Relaxed structures: Sn(100) on TiN(110) (rock salt structure)

The metal film is strained to fit the substrate, and the learned potential PET-MAD placed it. DFT then relaxed the substrate's upper half and the film's two nearest planes, with the rest of the film rigid.

The strained film alone (32 Sn atoms), relaxed in r2SCAN+rVV10:
32
Lattice="5.9753 0 0 0 12.6754 0 0 0 29.6681" pbc="T T F"
Sn 4.457 1.765 15.25
Sn 4.492 4.929 15.236
Sn 1.514 5.622 15.209
Sn 4.5 8.106 15.242
Sn 1.49 8.809 15.237
Sn 4.463 11.283 15.197
Sn 1.471 11.976 15.223
Sn 1.505 2.465 15.256
Sn 4.48 1.778 18.186
Sn 1.493 2.483 18.194
Sn 4.484 4.946 18.191
Sn 1.497 5.666 18.151
Sn 4.482 8.105 18.191
Sn 1.495 8.836 18.187
Sn 4.477 11.281 18.164
Sn 1.489 11.991 18.183
Sn 1.493 0.143 21.125
Sn 4.481 0.935 21.125
Sn 1.493 3.311 21.125
Sn 4.481 4.104 21.125
Sn 1.493 6.48 21.125
Sn 4.481 7.273 21.125
Sn 1.493 9.649 21.125
Sn 4.481 10.441 21.125
Sn 4.481 1.727 24.059
Sn 1.493 2.519 24.059
Sn 4.481 4.896 24.059
Sn 1.493 5.688 24.059
Sn 4.481 8.065 24.059
Sn 1.493 8.857 24.059
Sn 4.481 11.234 24.059
Sn 1.493 12.026 24.059

The substrate's slab alone (36 N and 36 Ti atoms), relaxed in r2SCAN+rVV10:
72
Lattice="5.9753 0 0 0 12.6754 0 0 0 29.6681" pbc="T T F"
N 1.494 0.001 5.5
N 4.481 0.001 5.5
N 1.494 4.226 5.5
N 4.481 4.226 5.5
N 1.494 8.451 5.5
N 4.481 8.451 5.5
Ti 1.494 2.112 5.639
Ti 4.481 2.112 5.639
Ti 1.494 6.337 5.639
Ti 4.481 6.337 5.639
Ti 1.494 10.562 5.639
Ti 4.481 10.562 5.639
Ti 2.987 0 6.86
Ti 5.974 0 6.86
N 0 2.112 6.949
N 2.987 2.112 6.949
Ti 2.987 4.225 6.86
Ti 5.974 4.225 6.86
N 0 6.338 6.949
N 2.987 6.338 6.949
Ti 2.987 8.45 6.86
Ti 5.974 8.45 6.86
N 0 10.563 6.949
N 2.987 10.563 6.949
N 1.494 0 8.447
N 4.481 0 8.447
Ti 1.494 2.113 8.447
Ti 4.481 2.113 8.447
N 1.494 4.225 8.447
N 4.481 4.225 8.447
Ti 1.494 6.338 8.447
Ti 4.481 6.338 8.447
N 1.494 8.45 8.447
N 4.481 8.45 8.447
Ti 1.494 10.563 8.447
Ti 4.481 10.563 8.447
N 0 2.112 9.947
N 2.988 2.112 9.947
N 0 6.338 9.947
N 2.987 6.338 9.947
N 0 10.563 9.947
N 2.987 10.563 9.947
Ti 0 0 9.973
Ti 2.988 0 9.973
Ti 0 4.225 9.973
Ti 2.988 4.225 9.973
Ti 0 8.45 9.973
Ti 2.988 8.45 9.973
N 1.494 -0.001 11.46
N 4.481 -0.001 11.46
Ti 1.493 2.112 11.542
Ti 4.481 2.112 11.542
N 1.494 4.224 11.46
N 4.481 4.224 11.46
Ti 1.493 6.337 11.542
Ti 4.481 6.337 11.542
N 1.494 8.45 11.46
N 4.481 8.45 11.46
Ti 1.493 10.562 11.542
Ti 4.481 10.562 11.542
Ti 0 -0.001 12.769
Ti 2.987 -0.001 12.769
Ti 0 4.224 12.769
Ti 2.987 4.224 12.769
Ti 0 8.45 12.769
Ti 2.987 8.45 12.769
N 0 2.112 12.899
N 2.987 2.112 12.899
N 0 6.337 12.899
N 2.987 6.337 12.899
N 0 10.562 12.899
N 2.987 10.562 12.899

The strained film alone (32 Sn atoms), relaxed in r2SCAN+rVV10:
32
Lattice="5.9753 0 0 0 12.6754 0 0 0 29.6681" pbc="T T F"
Sn 1.121 0.56 15.075
Sn 4.109 0.583 15.077
Sn 1.121 3.728 15.075
Sn 4.109 3.752 15.077
Sn 1.121 6.897 15.075
Sn 4.109 6.92 15.077
Sn 1.121 10.066 15.075
Sn 4.109 10.089 15.077
Sn 4.116 2.006 17.812
Sn 1.129 2.324 17.814
Sn 4.116 5.175 17.812
Sn 1.129 5.493 17.814
Sn 4.116 8.344 17.812
Sn 1.129 8.662 17.814
Sn 4.116 11.513 17.812
Sn 1.129 11.831 17.814
Sn 1.126 0.176 20.761
Sn 4.114 0.969 20.761
Sn 1.126 3.345 20.761
Sn 4.114 4.138 20.761
Sn 1.126 6.514 20.761
Sn 4.114 7.306 20.761
Sn 1.126 9.683 20.761
Sn 4.114 10.475 20.761
Sn 4.114 1.761 23.695
Sn 1.126 2.553 23.695
Sn 4.114 4.93 23.695
Sn 1.126 5.722 23.695
Sn 4.114 8.099 23.695
Sn 1.126 8.891 23.695
Sn 4.114 11.268 23.695
Sn 1.126 12.06 23.695
